Relaxed structures: Zr on BeTe(110)

The contact is strained to fit the semiconductor's face, in one or more orientations, and the learned potential PET-MAD chose the terminations. DFT then relaxed each cell, with the semiconductor's middle held.

A periodic cell with two interfaces (Be48Te53Zr53), relaxed in r2SCAN:
154
Lattice="8.0047 5.6602 0 -8.0047 5.6602 0 4.4347 2.4324 39.3513" pbc="T T T"
Be -2.001 2.83 0
Be 2.001 2.83 0
Te -4.002 4.245 0
Te 0 4.245 0
Te 4.002 4.245 0
Be -2.001 8.49 0
Be 2.001 8.49 0
Te 0 9.905 0
Te 2.001 1.415 2.001
Be -4.002 5.66 2.001
Be 0 5.66 2.001
Be 4.002 5.66 2.001
Be 8.005 5.66 2.001
Te -2.001 7.075 2.001
Te 2.001 7.075 2.001
Te 6.004 7.075 2.001
Be -2.001 2.83 4.002
Be 2.001 2.83 4.002
Te -4.002 4.245 4.002
Te 0 4.245 4.002
Te 4.002 4.245 4.002
Be -2.001 8.49 4.002
Be 2.001 8.49 4.002
Te 0 9.905 4.002
Te 2.001 1.415 6.003
Be -4.002 5.66 6.003
Be 0 5.66 6.003
Be 4.002 5.66 6.003
Be 8.005 5.66 6.003
Te -2.001 7.075 6.003
Te 2.001 7.075 6.003
Te 6.004 7.075 6.003
Be -2.016 2.8 8.027
Be 2.02 2.806 8.028
Te -3.995 4.226 7.958
Te 0 4.216 7.978
Te 4.003 4.223 7.955
Be -1.981 8.502 8.03
Be 1.984 8.521 8.013
Te -0.002 9.927 8.014
Be -4.027 5.701 9.849
Be 4.048 5.704 9.837
Be 8.01 5.792 9.933
Be -0.001 5.573 9.957
Te 2.061 1.473 10.058
Te -1.956 7.09 10.107
Te 1.956 7.086 10.073
Te 5.956 7.136 10.054
Te 4.041 4.334 11.867
Te 4.042 10.012 11.893
Te 0.074 4.174 11.985
Te 0.053 10.246 12.039
Zr 0.043 7.204 12.646
Zr -3.63 7.201 12.73
Zr 3.496 7.192 12.686
Zr 6.004 4.261 13.994
Zr 2.137 4.414 14.02
Zr -1.945 4.57 13.963
Zr 2.114 10.062 14.049
Zr 8.579 7.228 14.09
Te 5.701 7.256 14.425
Be -1.738 7.249 14.573
Be 1.82 7.257 14.576
Be -5.068 7.386 14.866
Zr 0.126 5.757 16.244
Zr 3.515 5.808 16.235
Zr -3.143 5.739 16.348
Zr 0.132 8.641 16.297
Zr 3.504 8.699 16.309
Zr -3.155 8.763 16.483
Zr 6.747 5.639 16.676
Zr 1.762 11.363 16.653
Zr 1.739 3.155 16.836
Zr 6.695 8.772 16.767
Zr 1.78 7.074 18.704
Zr -1.431 7.055 18.793
Zr 5.013 7.047 18.927
Zr -4.601 7.128 18.951
Zr 8.155 7.094 19.059
Zr 3.429 4.475 19.247
Zr 4.933 10.065 19.223
Zr 0.146 4.483 19.284
Zr 1.736 10.036 19.284
Zr 6.592 4.348 19.368
Zr 3.373 8.281 21.323
Zr 1.776 2.709 21.399
Zr 0.186 8.23 21.39
Zr -3.013 8.294 21.453
Zr 6.61 8.275 21.548
Zr -1.442 5.661 21.797
Zr 1.786 5.719 21.805
Zr 8.169 5.665 21.818
Zr 3.335 11.353 21.752
Zr 4.963 5.712 21.894
Zr 1.798 9.489 23.841
Zr 4.98 9.523 23.833
Zr 3.408 3.805 23.932
Zr 0.182 3.88 23.946
Zr -1.402 9.583 23.946
Zr 9.612 6.769 24.203
Zr 3.29 6.923 24.388
Zr -3.107 6.846 24.486
Zr 0.095 7 24.544
Zr 6.352 6.899 24.817
Be 2.958 2.275 26.066
Zr 3.508 9.641 26.424
Zr 1.935 4.667 26.492
Zr 0.284 9.729 26.498
Zr 6.577 10.219 26.525
Zr 4.985 3.951 26.629
Te 8.422 7.69 26.842
Te 4.298 6.772 27.198
Te -3.487 6.655 27.448
Te 0.274 6.8 27.457
Be 4.396 8.072 29.349
Te 2.368 9.524 29.272
Te -1.523 9.592 29.308
Te 2.499 3.853 29.363
Be 8.468 8.166 29.386
Te 6.411 9.457 29.414
Be -3.51 8.107 29.46
Be 0.397 8.094 29.465
Te 4.421 6.679 31.346
Te 8.455 6.669 31.319
Be 2.434 10.926 31.334
Be 2.449 5.259 31.356
Be 6.436 5.306 31.36
Te 0.43 6.648 31.383
Be 6.431 10.913 31.368
Te 4.448 12.322 31.377
Te 2.434 3.847 33.348
Be -3.57 8.093 33.348
Be 0.432 8.093 33.348
Be 4.435 8.093 33.348
Be 8.437 8.093 33.348
Te -1.569 9.508 33.348
Te 2.433 9.508 33.348
Te 6.436 9.508 33.348
Be 2.434 5.262 35.349
Be 6.436 5.262 35.349
Te 0.432 6.677 35.349
Te 4.435 6.677 35.349
Te 8.437 6.677 35.349
Be 2.434 10.923 35.349
Be 6.436 10.923 35.349
Te 4.435 12.338 35.349
Te 2.434 3.847 37.35
Be -3.57 8.093 37.35
Be 0.432 8.093 37.35
Be 4.435 8.093 37.35
Be 8.437 8.093 37.35
Te -1.569 9.508 37.35
Te 2.433 9.508 37.35
Te 6.436 9.508 37.35

A periodic cell with two interfaces (Be37Te44Zr39), relaxed in r2SCAN:
120
Lattice="4.0024 5.6602 0 -8.0047 5.6602 0 -1.0657 0.7816 42.0301" pbc="T T T"
Be -2.001 2.83 0
Be 2.001 2.83 0
Te -4.002 4.245 0
Te 0 4.245 0
Be -2.001 8.49 0
Te -4.002 9.905 0
Be -4.002 5.66 2.001
Be 0 5.66 2.001
Te -6.003 7.075 2.001
Te -2.001 7.075 2.001
Te 2.001 7.075 2.001
Be -4.002 11.32 2.001
Be -2.001 2.83 4.002
Te -4.002 4.245 4.002
Te 0 4.245 4.002
Be -6.003 8.49 4.002
Be -2.001 8.49 4.002
Te -4.002 9.905 4.002
Be -4.002 5.66 6.003
Be 0 5.66 6.003
Te -6.003 7.075 6.003
Te -2.001 7.075 6.003
Te 2.001 7.075 6.003
Be -4.002 11.32 6.003
Be -1.944 2.826 8.017
Te -3.988 4.205 7.975
Be -6.034 8.456 8.038
Be -2.011 8.507 8.01
Te -4.025 9.868 7.987
Te 0.028 4.276 8.052
Be -8.034 5.998 9.539
Be -4.051 5.99 9.518
Be 0.111 5.843 9.957
Te -1.947 1.593 10.08
Te -6.035 7.108 10.091
Te -1.992 7.096 10.054
Te 0.194 5.418 12.651
Te -4.285 9.098 12.708
Zr -2.253 7.084 13.11
Te 0.235 1.423 13.994
Te -3.613 5.013 14.45
Zr 0.267 7.703 14.576
Zr 2.316 5.106 14.762
Zr -2.397 9.797 14.809
Zr -5.109 7.584 15.104
Zr -0.667 4.26 15.204
Zr -2.175 6.987 16.41
Zr -0.23 1.203 16.94
Zr -4.333 3.794 17.17
Zr 1.513 3.514 17.296
Zr 0.633 6.442 17.326
Zr -3.473 9.446 17.621
Zr -5.167 6.539 18.033
Zr -1.382 4.039 18.074
Zr 2.662 5.274 19.482
Zr -1.543 7.74 19.572
Zr 0.608 2.236 20.055
Zr -2.575 2.267 20.194
Zr -3.308 5.194 20.196
Zr -6.368 4.923 20.454
Zr -4.347 8.146 20.539
Zr -0.116 5.331 20.64
Zr -0.691 0.742 22.194
Zr -4.417 3.31 22.56
Zr -6.127 9.435 22.572
Zr -1.298 3.653 22.7
Zr -2.55 6.547 22.779
Zr -5.749 6.567 22.953
Zr -3.118 9.409 23.449
Zr 0.529 6.16 23.53
Zr -4.524 5.17 25
Zr -4.766 11.167 25.012
Zr 0.535 2.799 25.15
Zr -2.491 2.491 25.307
Te -1.322 5.122 25.477
Zr -1.425 8.054 25.809
Zr -4.635 8.096 25.887
Be -0.817 1.41 27.023
Zr 1.248 5.204 27.213
Zr -6.926 5.113 27.381
Zr -3.362 5.095 27.582
Te -6.812 7.987 28.041
Te 0.801 7.904 28.098
Te -3.018 7.897 28.262
Te -1.054 5.016 29.921
Te -5.107 5.04 30.041
Te -5.034 10.727 29.959
Be -3.052 3.617 30.141
Be 0.973 3.64 30.096
Be -3.081 9.273 30.208
Be -1.052 0.797 31.994
Be -1.068 6.405 31.98
Be -5.074 6.465 32.048
Te -7.062 7.865 32.044
Te -3.061 7.826 32.107
Te 0.928 7.828 32.052
Be -3.069 3.607 34.036
Be 0.939 3.619 34.038
Te -5.07 5.022 34.028
Te -1.065 5.02 34.012
Te -5.064 10.695 34.008
Be -3.068 9.277 34.059
Be -1.066 0.782 36.027
Te -3.067 2.197 36.027
Be -5.068 6.442 36.027
Be -1.066 6.442 36.027
Te -7.069 7.857 36.027
Te -3.067 7.857 36.027
Be -3.067 3.612 38.028
Be 0.936 3.612 38.028
Te -5.068 5.027 38.028
Te -1.066 5.027 38.028
Be -3.067 9.272 38.028
Te -5.068 10.687 38.028
Be -1.066 0.782 40.029
Te -3.067 2.197 40.029
Be -5.068 6.442 40.029
Be -1.066 6.442 40.029
Te -7.069 7.857 40.029
Te -3.067 7.857 40.029

A periodic cell with two interfaces (Be44Te53Zr68), relaxed in r2SCAN:
165
Lattice="0 5.6602 0 -16.0094 0 0 -3.4554 1.1284 42.964" pbc="T T T"
Be -14.008 2.83 0
Be -10.006 2.83 0
Be -6.003 2.83 0
Be -2.001 2.83 0
Te -12.007 4.245 0
Te -8.005 4.245 0
Te -4.002 4.245 0
Te 0 4.245 0
Te -14.008 1.415 2.001
Te -10.006 1.415 2.001
Te -6.003 1.415 2.001
Te -2.001 1.415 2.001
Be -16.009 5.66 2.001
Be -12.007 5.66 2.001
Be -8.005 5.66 2.001
Be -4.002 5.66 2.001
Be -14.008 2.83 4.002
Be -10.006 2.83 4.002
Be -6.003 2.83 4.002
Be -2.001 2.83 4.002
Te -16.009 4.245 4.002
Te -12.007 4.245 4.002
Te -8.005 4.245 4.002
Te -4.002 4.245 4.002
Te -14.008 1.415 6.004
Te -10.006 1.415 6.004
Te -6.003 1.415 6.004
Te -2.001 1.415 6.004
Be -16.009 5.66 6.004
Be -12.007 5.66 6.004
Be -8.005 5.66 6.004
Be -4.002 5.66 6.004
Te -8.011 4.21 7.933
Be -14.01 2.823 8.043
Be -10.024 2.818 8.035
Be -6.001 2.819 8.037
Be -2.003 2.825 8.048
Te -16.012 4.247 7.999
Te -12.017 4.238 7.991
Te -4.002 4.233 7.981
Be -8.022 5.786 9.739
Be -16.004 5.831 9.843
Be -12.033 5.789 9.847
Be -3.995 5.781 9.836
Te -10.019 1.445 10.07
Te -6.014 1.432 10.077
Te -14.006 1.503 10.102
Te -2.011 1.488 10.118
Te -8.051 4.331 11.734
Te -4.033 4.321 11.961
Te -16.002 4.514 11.972
Te -12.018 4.395 12.065
Zr -9.674 5.676 13.741
Zr -6.356 5.673 13.659
Zr -1.729 3.279 13.896
Zr -3.168 0.481 13.992
Zr -8.042 2.631 13.961
Zr -14.284 3.363 14.006
Zr -12.849 0.531 14.15
Zr -15.968 0.592 14.243
Zr -4.957 2.882 14.221
Zr -11.078 2.909 14.322
Zr -8.005 4.694 16.246
Zr -4.813 5.042 16.368
Zr -6.519 1.902 16.53
Zr -3.06 2.175 16.541
Zr -15.998 2.44 16.506
Zr -11.206 5.032 16.493
Zr -1.676 5.004 16.497
Zr -9.55 1.905 16.63
Zr -12.942 2.188 16.684
Zr -14.296 5.019 16.7
Zr -4.874 3.043 19.04
Zr -6.483 5.895 19.032
Zr -8.024 3.049 19.092
Zr -3.244 5.876 19.076
Zr -1.584 3.144 19.151
Zr -9.694 5.831 19.176
Zr -16.068 5.99 19.15
Zr -14.434 3.077 19.295
Zr -11.33 3.242 19.297
Zr -12.761 6.016 19.356
Zr -3.267 2.163 21.597
Zr -4.832 4.914 21.555
Zr -8.061 4.963 21.58
Zr -6.471 2.172 21.741
Zr -9.672 2.25 21.684
Zr -17.604 5.024 21.715
Zr -16.019 2.153 21.785
Zr -14.434 5.048 21.841
Zr -12.812 2.126 22.035
Zr -11.386 4.956 22.146
Zr -6.404 5.722 24.109
Zr -3.332 5.943 24.111
Zr -4.808 3.075 24.238
Zr -9.384 5.998 24.215
Zr -17.672 2.986 24.251
Zr -8.172 3.128 24.307
Zr -15.995 6.069 24.41
Zr -14.468 3.316 24.544
Zr -11.225 2.826 24.601
Zr -13.098 6.092 24.912
Zr -17.773 5.017 26.589
Zr -10.883 5.046 26.563
Zr -6.675 1.69 26.741
Zr -4.741 4.849 26.685
Zr -3.295 2.021 26.764
Zr -7.769 4.575 26.85
Zr -16.114 2.251 27.125
Zr -9.805 2.159 27.439
Zr -12.914 2.838 27.37
Zr -15.101 5.022 27.522
Zr -12.728 5.882 28.846
Te -5.009 2.9 28.985
Zr -9.407 5.368 29.152
Zr -5.677 5.744 29.249
Zr -17.796 0.876 29.332
Zr -17.859 3.706 29.483
Zr -14.695 2.564 29.912
Zr -7.772 2.727 30.162
Zr -11.259 2.674 30.26
Te -15.324 5.389 30.617
Te -3.619 5.334 31.224
Te -11.338 5.412 31.26
Te -7.549 5.467 31.286
Te -17.413 2.538 32.691
Te -13.411 2.532 32.802
Be -15.443 1.101 32.906
Te -9.439 2.59 32.942
Te -5.521 2.575 32.944
Be -3.483 1.211 33.049
Be -11.4 1.176 33.176
Be -7.45 1.198 33.258
Be -17.452 3.929 34.875
Be -13.476 3.945 34.92
Te -15.459 5.36 34.895
Be -5.448 3.944 34.952
Be -9.459 3.983 34.99
Te -11.472 5.348 35.033
Te -3.432 5.37 34.976
Te -7.46 5.336 35.07
Be -15.463 1.128 36.96
Be -11.46 1.128 36.96
Be -7.458 1.128 36.96
Be -3.455 1.128 36.96
Te -17.464 2.543 36.96
Te -13.461 2.543 36.96
Te -9.459 2.543 36.96
Te -5.457 2.543 36.96
Be -17.464 3.958 38.962
Be -13.461 3.958 38.962
Be -9.459 3.958 38.962
Be -5.457 3.958 38.962
Te -15.463 5.373 38.962
Te -11.46 5.373 38.962
Te -7.458 5.373 38.962
Te -3.455 5.373 38.962
Be -15.463 1.128 40.963
Be -11.46 1.128 40.963
Be -7.458 1.128 40.963
Be -3.455 1.128 40.963
Te -17.464 2.543 40.963
Te -13.461 2.543 40.963
Te -9.459 2.543 40.963
Te -5.457 2.543 40.963

A periodic cell with two interfaces (Be58Te66Zr82), relaxed in r2SCAN:
206
Lattice="-8.0047 5.6602 0 -4.0024 -11.3204 0 2.7305 -5.9592 43.2639" pbc="T T T"
Be -6.003 -8.49 0
Te -8.005 -7.075 0
Te -4.002 -7.075 0
Be -10.006 -2.83 0
Be -6.004 -2.83 0
Be -2.001 -2.83 0
Te -8.005 -1.415 0
Te -4.002 -1.415 0
Be -6.003 2.83 0
Te -8.005 4.245 0
Be -4.002 -11.32 2.001
Te -6.003 -9.905 2.001
Be -8.005 -5.66 2.001
Be -4.002 -5.66 2.001
Te -10.006 -4.245 2.001
Te -6.003 -4.245 2.001
Te -2.001 -4.245 2.001
Be -8.005 0 2.001
Be -4.002 0 2.001
Te -6.003 1.415 2.001
Be -6.003 -8.49 4.002
Te -8.005 -7.075 4.002
Te -4.002 -7.075 4.002
Be -10.006 -2.83 4.002
Be -6.003 -2.83 4.002
Be -2.001 -2.83 4.002
Te -8.005 -1.415 4.002
Te -4.002 -1.415 4.002
Be -6.003 2.83 4.002
Te -8.005 4.245 4.002
Be -4.002 -11.32 6.004
Te -6.004 -9.905 6.004
Be -8.005 -5.66 6.004
Be -4.002 -5.66 6.004
Te -10.006 -4.245 6.004
Te -6.004 -4.245 6.004
Te -2.001 -4.245 6.004
Be -8.005 0 6.004
Be -4.002 0 6.004
Te -6.004 1.415 6.004
Te -8.071 -7.097 7.94
Be -9.966 -2.765 7.926
Be -6.114 2.831 7.947
Te -4.057 -7.143 7.976
Be -2.01 -2.856 7.99
Be -5.963 -2.743 8.003
Te -0.03 -1.426 7.996
Te -7.979 -1.35 8.024
Be -6.054 -8.576 8.062
Te -3.938 -1.365 8.097
Be -4.088 -5.38 9.531
Be -7.981 -5.398 9.749
Te -2.087 -4.27 10.004
Te -6.016 -4.137 9.993
Te -9.933 -3.964 10.008
Be -8.117 -0.027 10.093
Te -5.779 -10.003 10.171
Te -6.23 1.584 10.261
Be -3.022 -0.745 10.394
Zr -10.35 -6.768 10.481
Be -0.949 -0.889 11.24
Te -7.623 -7.113 11.413
Be 0.179 -2.889 11.729
Te -4.681 -1.284 12.076
Zr -3.742 -9.411 12.433
Zr -2.403 -2.963 12.745
Zr -7.181 -0.034 12.753
Zr -6.536 -10.676 13.05
Zr -9.392 -8.669 13.107
Zr -6.085 -3.633 13.116
Te -3.842 -5.61 13.159
Zr -8.954 -5.259 13.241
Te -8.894 -2.284 13.177
Zr -3.688 -12.26 13.425
Zr -6.155 -7.496 13.724
Be -0.116 -3.547 13.72
Zr -4.34 -0.926 15.072
Zr -1.506 -5.546 15.199
Zr -4.777 -10.312 15.498
Zr -1.494 -2.334 15.65
Zr -7.046 -2.163 15.618
Zr -6.642 1.198 15.627
Zr -1.88 -9.447 15.741
Zr -7.614 -9.123 15.708
Zr -4.068 -7.309 15.699
Zr -7.143 -5.405 15.713
Zr -4.283 -3.91 15.661
Zr -9.89 -6.985 15.766
Zr -0.864 -7.54 18.003
Zr -6.34 -7.269 17.986
Zr -3.997 -12.312 18.093
Zr -6.801 -10.691 18.09
Zr -3.421 -5.708 18.087
Zr -0.522 -4.323 18.059
Zr -5.809 -0.633 18.062
Zr -3.817 -9.121 18.209
Zr -6.19 -3.864 18.216
Zr -3.208 -2.402 18.158
Zr -9.444 -8.649 18.263
Zr -9.017 -5.393 18.302
Zr -7.459 -8.744 20.592
Zr -1.489 -5.885 20.625
Zr -4.204 -3.979 20.646
Zr -1.196 -2.555 20.613
Zr -4.949 -10.693 20.672
Zr -1.874 -9.214 20.66
Zr -4.502 -7.351 20.67
Zr -7.124 -5.502 20.712
Zr -6.933 -2.175 20.697
Zr -3.969 -0.672 20.692
Zr -6.574 1.136 20.653
Zr -2.232 -12.49 20.777
Zr -3.416 -5.674 23.045
Zr -9.435 -8.712 23.138
Zr -6.457 -7.243 23.116
Zr -4.217 -12.331 23.201
Zr -6.84 -10.543 23.235
Zr -3.795 -9.316 23.239
Zr -0.981 -7.772 23.17
Zr -0.387 -4.18 23.17
Zr -3.133 -2.462 23.152
Zr -6.009 -0.574 23.239
Zr -8.925 -5.248 23.272
Zr -6.013 -3.917 23.294
Zr -1.285 -5.809 25.439
Zr -2.16 -12.521 25.517
Zr -4.267 -7.327 25.453
Zr -7.453 -8.627 25.558
Zr -3.797 -4.154 25.72
Zr -7.296 -2.394 25.714
Zr -4.307 -0.957 25.739
Zr -1.192 -2.49 25.797
Zr -2.021 -9.596 25.959
Zr -6.864 -5.494 25.995
Zr -5.112 -10.739 26.104
Zr -6.444 1.439 26.062
Be -5.533 -3.203 27.383
Zr -2.164 -7.271 27.766
Zr -7.819 -10.4 27.913
Zr -5.701 -8.154 28.02
Zr -8.552 -7.331 28.011
Zr -1.024 -4.479 28.185
Zr -3.623 -12.775 28.308
Zr -4.635 -5.471 28.26
Zr -3.092 -2.164 28.317
Zr -6.452 -0.94 28.267
Zr -7.985 -3.915 28.479
Te -2.22 -15.196 29.155
Te -5.421 -10.73 29.34
Te -5.401 -3.124 29.948
Zr -3.144 -8.985 29.954
Te -1.533 -11.447 30.253
Te -0.775 -7.045 30.353
Zr -2.901 -5.027 30.555
Te -1.301 -2.689 30.599
Te -5.103 -7.01 30.896
Te -7.301 -10.12 33.095
Te -3.301 -10.066 33.127
Te 0.773 -4.485 33.199
Te -7.263 -4.445 33.165
Be -5.357 -5.934 33.286
Te -3.308 -4.585 33.405
Be -1.269 -11.319 33.474
Be -5.309 -11.249 33.655
Be -1.202 -5.699 33.68
Be -5.245 0.046 33.765
Be -3.242 -14.459 35.23
Te -5.25 -13.025 35.246
Te -1.272 -13.013 35.211
Be 0.737 -8.858 35.226
Be -7.289 -8.819 35.203
Be -3.315 -8.78 35.231
Te -5.313 -7.393 35.246
Te -1.259 -7.432 35.287
Be -3.254 -3.078 35.31
Te -5.276 -1.752 35.293
Be -5.274 -11.619 37.26
Be -1.272 -11.619 37.26
Te -7.275 -10.204 37.26
Te -3.273 -10.204 37.26
Be -5.274 -5.959 37.26
Be -1.272 -5.959 37.26
Te -7.275 -4.544 37.26
Te -3.273 -4.544 37.26
Te 0.729 -4.544 37.26
Be -5.274 -0.299 37.26
Be -3.273 -14.45 39.261
Te -5.274 -13.034 39.261
Te -1.272 -13.034 39.261
Be -7.275 -8.789 39.261
Be -3.273 -8.789 39.261
Be 0.729 -8.789 39.261
Te -5.274 -7.374 39.261
Te -1.272 -7.374 39.261
Be -3.273 -3.129 39.261
Te -5.274 -1.714 39.261
Be -5.274 -11.619 41.263
Be -1.272 -11.619 41.263
Te -7.275 -10.204 41.263
Te -3.273 -10.204 41.263
Te 0.729 -10.204 41.263
Be -5.274 -5.959 41.263
Be -1.272 -5.959 41.263
Te -3.273 -4.544 41.263
Te 0.729 -4.544 41.263
Be -5.274 -0.299 41.263
